Relaxed structures from a DFT study of the fcc Cu(111) / CsCl-type ScAl(110) junction

They can include metastable forms and reference structures, such as a clean host or a free molecule. Learned potentials proposed many of the starting structures, and made any amorphous part.

The stack (35 Al, 97 Cu and 35 Sc atoms), relaxed in r2SCAN under constraints:
167
Lattice="10.1123 0 0 -1.1938 11.0349 0 0 0 34" pbc="T T F"
Cu -0.034 1.522 6.5
Cu 2.494 1.522 6.5
Cu 5.022 1.522 6.5
Cu 7.55 1.522 6.5
Cu 1.244 3.729 6.5
Cu 3.772 3.729 6.5
Cu 6.3 3.729 6.5
Cu 8.828 3.729 6.5
Cu -0.006 5.936 6.5
Cu 2.522 5.936 6.5
Cu 5.05 5.936 6.5
Cu 7.578 5.936 6.5
Cu 1.272 8.143 6.5
Cu 3.8 8.143 6.5
Cu 6.328 8.143 6.5
Cu 8.856 8.143 6.5
Cu 0.022 10.35 6.5
Cu 2.55 10.35 6.5
Cu 5.078 10.35 6.5
Cu 7.606 10.35 6.5
Cu 1.234 0.776 8.559
Cu 3.762 0.776 8.559
Cu 6.29 0.776 8.559
Cu 8.818 0.776 8.559
Cu -0.016 2.983 8.559
Cu 2.512 2.983 8.559
Cu 5.04 2.983 8.559
Cu 7.568 2.983 8.559
Cu 1.262 5.19 8.559
Cu 3.79 5.19 8.559
Cu 6.318 5.19 8.559
Cu 8.846 5.19 8.559
Cu 0.012 7.397 8.559
Cu 2.54 7.397 8.559
Cu 5.068 7.397 8.559
Cu 7.596 7.397 8.559
Cu 1.29 9.604 8.559
Cu 3.818 9.604 8.559
Cu 6.346 9.604 8.559
Cu 8.874 9.604 8.559
Cu 2.508 0.017 10.59
Cu 5.039 0.032 10.621
Cu 7.554 0.042 10.629
Cu 10.085 0.023 10.619
Cu 1.262 2.219 10.615
Cu 3.791 2.225 10.617
Cu 6.317 2.234 10.621
Cu 8.849 2.234 10.613
Cu 0.026 4.442 10.589
Cu 2.555 4.424 10.584
Cu 5.08 4.436 10.614
Cu 7.605 4.45 10.628
Cu 1.287 6.643 10.592
Cu 3.821 6.628 10.572
Cu 6.354 6.655 10.623
Cu 8.861 6.659 10.627
Cu 0.022 8.861 10.595
Cu 2.557 8.854 10.598
Cu 5.088 8.862 10.612
Cu 7.608 8.869 10.612
Cu 1.331 3.674 12.635
Cu 8.936 3.719 12.646
Cu 0.013 5.901 12.643
Cu 2.547 5.855 12.606
Cu 5.074 5.903 12.649
Cu 3.804 8.039 12.586
Cu 1.249 8.107 12.629
Cu 2.538 1.431 12.658
Cu 0.023 1.455 12.693
Cu 5.054 1.49 12.709
Cu 7.589 1.544 12.7
Cu 3.84 3.682 12.677
Cu 6.366 3.698 12.675
Cu 6.342 8.144 12.679
Cu 8.852 8.164 12.677
Cu 0.076 10.334 12.66
Cu 2.572 10.29 12.657
Cu 5.099 10.325 12.702
Cu 7.602 10.36 12.692
Cu 7.635 5.907 12.75
Cu 2.424 7.262 14.607
Cu 3.803 9.368 14.621
Cu 2.623 2.78 14.674
Cu 0.184 2.93 14.657
Cu 7.782 3.237 14.734
Cu 1.211 5.133 14.674
Cu 6.255 5.173 14.683
Cu -0.095 7.307 14.699
Cu 5.083 7.355 14.725
Cu 7.594 7.468 14.74
Cu 8.935 9.866 14.694
Cu 3.829 0.566 14.771
Cu 6.328 0.776 14.776
Cu 8.832 0.948 14.784
Cu 5.12 2.971 14.811
Cu 3.727 5.165 14.772
Al 1.32 9.471 14.904
Cu 6.376 9.661 14.884
Sc 1.28 0.765 16.298
Sc 8.139 5.478 16.505
Al 4.007 1.82 16.808
Al 5.14 4.742 16.85
Al 0.726 6.387 16.833
Al 9.571 2.97 16.897
Sc 2.249 4.033 16.924
Al 6.312 7.906 16.854
Sc 9.116 8.651 16.925
Sc 4.366 10.312 16.923
Al 7.34 10.931 16.928
Sc 6.825 2.313 16.983
Sc 3.452 7.235 16.969
Sc 3.304 0.011 19.099
Al 1.558 2.272 19.104
Al -0.647 10.459 19.078
Al 7.261 4.114 19.19
Sc -0.026 4.748 19.225
Al 8.342 7.043 19.172
Sc 1.047 8.017 19.241
Sc 8.864 1.631 19.327
Sc 4.437 3.214 19.29
Al 2.741 5.637 19.318
Sc 5.544 6.388 19.264
Sc 6.687 9.483 19.31
Al 6.079 0.777 19.362
Al 3.84 8.79 19.357
Sc 1.107 0.83 21.616
Al 3.926 1.544 21.607
Sc 6.708 2.459 21.636
Sc 2.222 3.927 21.603
Sc 7.833 5.577 21.648
Al 0.536 6.331 21.621
Sc 8.962 8.73 21.57
Al 1.663 9.555 21.62
Al 8.412 0.054 21.697
Al 9.526 3.215 21.672
Al 5.005 4.815 21.663
Sc 3.309 7.153 21.691
Al 6.131 7.917 21.687
Sc 4.449 10.286 21.723
Sc 3.363 0.051 24.052
Al 6.167 0.84 24.052
Sc 8.97 1.628 24.052
Al 1.662 2.416 24.052
Sc 4.466 3.204 24.052
Al 7.27 3.992 24.052
Sc -0.038 4.781 24.052
Al 2.766 5.569 24.052
Sc 5.57 6.357 24.052
Al 8.374 7.145 24.052
Sc 1.065 7.933 24.052
Al 3.869 8.722 24.052
Sc 6.673 9.51 24.052
Al -0.635 10.298 24.052
Al 8.419 0.051 26.443
Sc 1.11 0.84 26.443
Al 3.914 1.628 26.443
Sc 6.718 2.416 26.443
Al 9.522 3.204 26.443
Sc 2.214 3.992 26.443
Al 5.018 4.781 26.443
Sc 7.822 5.569 26.443
Al 0.513 6.357 26.443
Sc 3.317 7.145 26.443
Al 6.121 7.933 26.443
Sc 8.925 8.722 26.443
Al 1.617 9.51 26.443
Sc 4.421 10.298 26.443

One of the parted halves (100 Cu atoms), relaxed in r2SCAN with the first 40 atoms held:
100
Lattice="10.1123 0 0 -1.1938 11.0349 0 0 0 34" pbc="T T F"
Cu -0.034 1.522 6.5
Cu 2.494 1.522 6.5
Cu 5.022 1.522 6.5
Cu 7.55 1.522 6.5
Cu 1.244 3.729 6.5
Cu 3.772 3.729 6.5
Cu 6.3 3.729 6.5
Cu 8.828 3.729 6.5
Cu -0.006 5.936 6.5
Cu 2.522 5.936 6.5
Cu 5.05 5.936 6.5
Cu 7.578 5.936 6.5
Cu 1.272 8.143 6.5
Cu 3.8 8.143 6.5
Cu 6.328 8.143 6.5
Cu 8.856 8.143 6.5
Cu 0.022 10.35 6.5
Cu 2.55 10.35 6.5
Cu 5.078 10.35 6.5
Cu 7.606 10.35 6.5
Cu 1.234 0.776 8.559
Cu 3.762 0.776 8.559
Cu 6.29 0.776 8.559
Cu 8.818 0.776 8.559
Cu -0.016 2.983 8.559
Cu 2.512 2.983 8.559
Cu 5.04 2.983 8.559
Cu 7.568 2.983 8.559
Cu 1.262 5.19 8.559
Cu 3.79 5.19 8.559
Cu 6.318 5.19 8.559
Cu 8.846 5.19 8.559
Cu 0.012 7.397 8.559
Cu 2.54 7.397 8.559
Cu 5.068 7.397 8.559
Cu 7.596 7.397 8.559
Cu 1.29 9.604 8.559
Cu 3.818 9.604 8.559
Cu 6.346 9.604 8.559
Cu 8.874 9.604 8.559
Cu 2.5 0.032 10.611
Cu 5.028 0.032 10.611
Cu 7.556 0.032 10.611
Cu 10.084 0.032 10.611
Cu 1.25 2.239 10.611
Cu 3.778 2.239 10.611
Cu 6.306 2.239 10.611
Cu 8.834 2.239 10.611
Cu 0 4.446 10.61
Cu 2.529 4.446 10.611
Cu 5.056 4.446 10.611
Cu 7.584 4.446 10.611
Cu 1.278 6.653 10.611
Cu 3.806 6.653 10.611
Cu 6.334 6.653 10.611
Cu 8.862 6.653 10.611
Cu 0.028 8.86 10.611
Cu 2.556 8.859 10.611
Cu 5.084 8.86 10.611
Cu 7.613 8.86 10.611
Cu -0.011 1.494 12.664
Cu 2.517 1.494 12.663
Cu 5.045 1.494 12.664
Cu 7.573 1.494 12.664
Cu 1.267 3.701 12.663
Cu 3.795 3.701 12.664
Cu 6.323 3.701 12.664
Cu 8.851 3.701 12.663
Cu 0.016 5.908 12.663
Cu 2.545 5.908 12.663
Cu 5.073 5.908 12.663
Cu 7.601 5.908 12.664
Cu 1.295 8.115 12.663
Cu 3.822 8.115 12.663
Cu 6.351 8.115 12.664
Cu 8.879 8.115 12.664
Cu 0.045 10.322 12.663
Cu 2.573 10.322 12.663
Cu 5.101 10.322 12.664
Cu 7.629 10.322 12.664
Cu 1.255 0.751 14.699
Cu 3.783 0.75 14.699
Cu 6.311 0.75 14.701
Cu 8.838 0.75 14.7
Cu 0.004 2.957 14.7
Cu 2.532 2.958 14.699
Cu 5.06 2.957 14.7
Cu 7.588 2.957 14.7
Cu 1.282 5.164 14.698
Cu 3.81 5.165 14.7
Cu 6.338 5.164 14.699
Cu 8.866 5.164 14.699
Cu 0.032 7.371 14.699
Cu 2.56 7.371 14.698
Cu 5.088 7.371 14.699
Cu 7.617 7.372 14.701
Cu 1.31 9.578 14.697
Cu 3.837 9.578 14.697
Cu 6.366 9.578 14.699
Cu 8.894 9.579 14.699

One of the parted halves (35 Al and 35 Sc atoms), relaxed in r2SCAN with the first 28 atoms held:
70
Lattice="10.1123 0 0 -1.1938 11.0349 0 0 0 34" pbc="T T F"
Sc 3.017 0.562 24.212
Al 5.821 1.35 24.212
Sc 8.625 2.138 24.212
Al 1.317 2.927 24.212
Sc 4.12 3.715 24.212
Al 6.924 4.503 24.212
Sc -0.384 5.291 24.212
Al 2.42 6.079 24.212
Sc 5.224 6.868 24.212
Al 8.028 7.656 24.212
Sc 0.72 8.444 24.212
Al 3.524 9.232 24.212
Sc 6.328 10.02 24.212
Al -0.981 10.809 24.212
Al 8.073 0.562 26.604
Sc 0.765 1.35 26.604
Al 3.569 2.138 26.604
Sc 6.373 2.927 26.604
Al 9.177 3.715 26.604
Sc 1.868 4.503 26.604
Al 4.672 5.291 26.604
Sc 7.476 6.079 26.604
Al 0.168 6.868 26.604
Sc 2.972 7.656 26.604
Al 5.776 8.444 26.604
Sc 8.58 9.232 26.604
Al 1.271 10.02 26.604
Sc 4.075 10.809 26.604
Sc 1.078 1.24 16.863
Sc 6.681 2.819 16.867
Sc 2.178 4.394 16.869
Sc 7.79 5.968 16.864
Sc 3.283 7.547 16.864
Sc 8.888 9.125 16.869
Sc 4.388 10.698 16.866
Al 8.433 0.441 17.107
Al 3.927 2.01 17.107
Al 9.534 3.584 17.106
Al 5.032 5.169 17.107
Al 0.527 6.744 17.107
Al 6.134 8.313 17.106
Al 1.631 9.894 17.106
Al 5.734 1.379 19.262
Al 1.229 2.952 19.262
Al 6.838 4.535 19.262
Al 2.334 6.112 19.263
Al 7.941 7.682 19.262
Al 3.437 9.261 19.262
Al -1.067 10.843 19.263
Sc 2.954 0.583 19.506
Sc 8.56 2.162 19.507
Sc 4.057 3.737 19.504
Sc -0.446 5.311 19.505
Sc 5.16 6.89 19.507
Sc 0.655 8.467 19.506
Sc 6.266 10.041 19.504
Sc 0.756 1.353 21.765
Sc 6.364 2.929 21.763
Sc 1.86 4.505 21.763
Sc 7.468 6.082 21.764
Sc 2.963 7.659 21.764
Sc 8.572 9.235 21.763
Sc 4.068 10.811 21.763
Al 8.063 0.565 21.872
Al 3.558 2.142 21.872
Al 9.166 3.719 21.873
Al 4.662 5.295 21.873
Al 0.157 6.871 21.872
Al 5.765 8.448 21.873
Al 1.261 10.024 21.873
